Relaxed structures: La2Lu2Si3

In La2Lu2Si3 at 1.5 GPa, every Si atom was replaced by Ge or Sn. Each began in the structure of La2Lu2Si3, and the atoms and the lattice relaxed at 1.5 GPa within its symmetry.

La2Lu2Si3 (P-6m2), at 1.5 GPa, relaxed in PBE (GPAW):
{"group": "P-6m2", "cell": {"a": 4.633, "c": 11.206}, "sites": [["La", "2i", "2/3", "1/3", 0.2333], ["Lu", "1a", 0, 0, 0], ["Lu", "1d", "1/3", "2/3", 0.5], ["Si", "1f", "2/3", "1/3", 0.5], ["Si", "2h", "1/3", "2/3", 0.109]]}

La2Lu2Si3 (P-6m2), at 1.5 GPa, relaxed in LAK (VASP):
{"group": "P-6m2", "cell": {"a": 4.674, "c": 11.316}, "sites": [["La", "2i", "2/3", "1/3", 0.231], ["Lu", "1a", 0, 0, 0], ["Lu", "1d", "1/3", "2/3", 0.5], ["Si", "1f", "2/3", "1/3", 0.5], ["Si", "2h", "1/3", "2/3", 0.1067]]}

La2Lu2Ge3 (P-6m2), at 1.5 GPa, relaxed in PBE (GPAW):
{"group": "P-6m2", "cell": {"a": 4.621, "c": 11.675}, "sites": [["Ge", "1f", "2/3", "1/3", 0.5], ["Ge", "2h", "1/3", "2/3", 0.1196], ["La", "2i", "2/3", "1/3", 0.243], ["Lu", "1a", 0, 0, 0], ["Lu", "1d", "1/3", "2/3", 0.5]]}

La2Lu2Sn3 (P-6m2), at 1.5 GPa, relaxed in PBE (GPAW):
{"group": "P-6m2", "cell": {"a": 4.909, "c": 12.223}, "sites": [["La", "2i", "2/3", "1/3", 0.2442], ["Lu", "1a", 0, 0, 0], ["Lu", "1d", "1/3", "2/3", 0.5], ["Sn", "1f", "2/3", "1/3", 0.5], ["Sn", "2h", "1/3", "2/3", 0.1284]]}

La2Lu2Sn3 (P-6m2), at 1.5 GPa, relaxed in LAK (VASP):
{"group": "P-6m2", "cell": {"a": 4.965, "c": 12.444}, "sites": [["La", "2i", "2/3", "1/3", 0.2462], ["Lu", "1a", 0, 0, 0], ["Lu", "1d", "1/3", "2/3", 0.5], ["Sn", "1f", "2/3", "1/3", 0.5], ["Sn", "2h", "1/3", "2/3", 0.1296]]}
